Relaxed structures from a DFT study of AlH2(Me-amd) adsorbed on Al/Co-terminated CoAl(110)

They can include metastable forms and reference structures, such as a clean host or a free molecule. Learned potentials proposed many of the starting structures, and made any amorphous part.

A slab (Al33C4Co32H11N2), relaxed in rev-vdW-DF2 with the first 32 atoms held:
82
Lattice="9.8332 0 0 -3.2777 9.2708 0 0 0 25" pbc="T T F"
Al 0 0 6
Co 2.458 0 6
Al 4.917 0 6
Co 7.375 0 6
Co -0.819 2.318 6
Al 1.639 2.318 6
Co 4.097 2.318 6
Al 6.555 2.318 6
Al -1.639 4.635 6
Co 0.819 4.635 6
Al 3.278 4.635 6
Co 5.736 4.635 6
Co -2.458 6.953 6
Al 0 6.953 6
Co 2.458 6.953 6
Al 4.917 6.953 6
Co 0.819 1.159 8.007
Al 3.278 1.159 8.007
Co 5.736 1.159 8.007
Al 8.194 1.159 8.007
Al 0 3.477 8.007
Co 2.458 3.477 8.007
Al 4.917 3.477 8.007
Co 7.375 3.477 8.007
Co -0.819 5.794 8.007
Al 1.639 5.794 8.007
Co 4.097 5.794 8.007
Al 6.555 5.794 8.007
Al -1.639 8.112 8.007
Co 0.819 8.112 8.007
Al 3.278 8.112 8.007
Co 5.736 8.112 8.007
Al 4.921 0.006 10.032
Co 7.368 0.002 9.996
Al 9.825 0.006 10.013
Al 1.639 2.318 10.009
Co 4.101 2.312 9.996
Al 6.555 2.318 10.024
Co 9.01 2.323 9.996
Co 0.8 4.644 10.003
Al 3.285 4.63 10.014
Co 5.742 4.634 9.996
Al 8.19 4.63 10.032
Co -2.444 6.937 10.003
Al 0 6.953 10.034
Co 2.443 6.969 10.003
Al 4.916 6.953 10.009
Co -0.8 9.262 10.003
Co 0.816 1.18 11.935
Co 2.461 3.456 11.936
Co 4.117 5.799 11.936
Co 5.715 8.108 11.936
Co 5.743 1.169 11.954
Co 7.367 3.467 11.954
Al 1.696 5.753 12.034
Al -1.698 8.154 12.031
Al 3.259 1.165 12.121
Al 8.202 1.153 12.143
Al 0.018 3.47 12.121
Al 4.908 3.483 12.143
Co -0.825 5.787 12.078
Al 6.543 5.81 12.121
Co 0.824 8.119 12.079
Al 3.29 8.097 12.121
H -1.099 5.403 13.54
H 1.095 8.504 13.54
Al -0.008 6.957 13.97
H 2.534 5.134 15.212
H -2.578 8.794 15.183
N -0.913 7.606 15.544
N 0.878 6.332 15.568
C -2.01 8.403 16.039
C 1.985 5.549 16.068
C -0.02 6.979 16.32
H -1.663 9.267 16.634
H 1.649 4.701 16.691
H 2.695 6.156 16.656
H -2.707 7.813 16.662
C -0.045 7.017 17.814
H -1.015 6.655 18.185
H 0.066 8.056 18.163
H 0.755 6.409 18.251

A slab (Al33C4Co32H11N2), relaxed in rev-vdW-DF2 with the first 32 atoms held:
82
Lattice="9.8332 0 0 -3.2777 9.2708 0 0 0 25" pbc="T T F"
Al 0 0 6
Co 2.458 0 6
Al 4.917 0 6
Co 7.375 0 6
Co -0.819 2.318 6
Al 1.639 2.318 6
Co 4.097 2.318 6
Al 6.555 2.318 6
Al -1.639 4.635 6
Co 0.819 4.635 6
Al 3.278 4.635 6
Co 5.736 4.635 6
Co -2.458 6.953 6
Al 0 6.953 6
Co 2.458 6.953 6
Al 4.917 6.953 6
Co 0.819 1.159 8.007
Al 3.278 1.159 8.007
Co 5.736 1.159 8.007
Al 8.194 1.159 8.007
Al 0 3.477 8.007
Co 2.458 3.477 8.007
Al 4.917 3.477 8.007
Co 7.375 3.477 8.007
Co -0.819 5.794 8.007
Al 1.639 5.794 8.007
Co 4.097 5.794 8.007
Al 6.555 5.794 8.007
Al -1.639 8.112 8.007
Co 0.819 8.112 8.007
Al 3.278 8.112 8.007
Co 5.736 8.112 8.007
Al 4.921 0.006 10.031
Co 7.368 0.002 9.996
Al 9.825 0.006 10.013
Al 1.639 2.318 10.009
Co 4.101 2.312 9.996
Al 6.555 2.318 10.024
Co 9.01 2.324 9.996
Co 0.8 4.644 10.003
Al 3.285 4.63 10.014
Co 5.742 4.634 9.996
Al 8.19 4.63 10.032
Co -2.444 6.937 10.003
Al 0 6.953 10.034
Co 2.444 6.969 10.003
Al 4.916 6.953 10.009
Co -0.8 9.263 10.002
Co 0.816 1.18 11.935
Co 2.461 3.456 11.936
Co 4.118 5.799 11.936
Co 5.715 8.108 11.935
Co 5.743 1.169 11.954
Co 7.367 3.467 11.954
Al 1.697 5.754 12.033
Al -1.698 8.154 12.031
Al 3.259 1.166 12.121
Al 8.202 1.153 12.143
Al 0.018 3.47 12.121
Al 4.908 3.483 12.143
Co -0.824 5.788 12.08
Al 6.543 5.809 12.121
Co 0.825 8.121 12.076
Al 3.29 8.097 12.121
H -1.093 5.407 13.543
H 1.099 8.51 13.535
Al -0.003 6.96 13.969
H 2.57 5.174 15.198
H -2.567 8.798 15.191
N -0.896 7.617 15.546
N 0.9 6.351 15.562
C -1.989 8.418 16.045
C 2.025 5.59 16.057
C 0.011 7.005 16.318
H 1.642 0.019 16.625
H 2.733 6.214 16.63
H 1.71 4.744 16.693
H -2.676 7.834 16.683
C 0.011 7.069 17.811
H 0.124 8.114 18.141
H 0.819 6.47 18.244
H -0.953 6.711 18.203

A slab (Al33C4Co32H11N2), relaxed in rev-vdW-DF2 with the first 32 atoms held:
82
Lattice="9.8332 0 0 -3.2777 9.2708 0 0 0 25" pbc="T T F"
Al 0 0 6
Co 2.458 0 6
Al 4.917 0 6
Co 7.375 0 6
Co -0.819 2.318 6
Al 1.639 2.318 6
Co 4.097 2.318 6
Al 6.555 2.318 6
Al -1.639 4.635 6
Co 0.819 4.635 6
Al 3.278 4.635 6
Co 5.736 4.635 6
Co -2.458 6.953 6
Al 0 6.953 6
Co 2.458 6.953 6
Al 4.917 6.953 6
Co 0.819 1.159 8.007
Al 3.278 1.159 8.007
Co 5.736 1.159 8.007
Al 8.194 1.159 8.007
Al 0 3.477 8.007
Co 2.458 3.477 8.007
Al 4.917 3.477 8.007
Co 7.375 3.477 8.007
Co -0.819 5.794 8.007
Al 1.639 5.794 8.007
Co 4.097 5.794 8.007
Al 6.555 5.794 8.007
Al -1.639 8.112 8.007
Co 0.819 8.112 8.007
Al 3.278 8.112 8.007
Co 5.736 8.112 8.007
Co 7.363 0.006 10.011
Co -0.805 2.311 10.009
Al 1.638 2.316 10.006
Co 4.114 2.33 10.008
Al 6.55 2.314 10.029
Al -1.636 4.649 10.017
Co 0.831 4.637 9.982
Co 5.734 4.613 10.03
Al 3.287 4.65 10.011
Al 0.001 6.946 9.992
Al 4.916 6.945 10.018
Co 2.462 6.951 9.997
Co 7.369 6.96 9.991
Co -0.838 9.267 9.982
Al 1.652 9.268 10.04
Al 6.555 9.266 10.039
Al 3.306 1.092 11.95
Co 2.452 3.466 11.919
Co 7.406 3.467 11.927
Co -0.794 5.841 11.936
Co 0.79 8.04 11.921
Co 5.719 8.078 11.949
Co 4.117 5.783 11.956
Al 8.259 1.129 12.064
Co 0.856 1.184 12.081
Co 5.822 1.191 12.062
Al 0.005 3.534 12.064
Al 6.573 5.789 12.109
Al -1.652 8.114 12.126
Al 3.255 8.094 12.125
Al 1.661 5.758 12.176
Al 4.797 3.452 12.323
H 0.784 0.994 13.605
N 5.439 2.26 13.853
H 7.112 3.588 13.873
Al 2.021 2.486 13.979
C 6.63 2.818 14.529
C 4.771 1.325 14.638
N 3.45 1.314 14.739
H 7.4 2.076 14.784
H -0.33 8.534 15.038
H 6.62 0.292 15.092
H 1.309 2.972 15.335
C 5.584 0.341 15.441
H 6.33 3.366 15.443
H 1.877 8.605 15.352
C 2.835 0.242 15.538
H 1.763 0.45 15.641
H 3.268 0.188 16.547
H 5.579 0.614 16.511
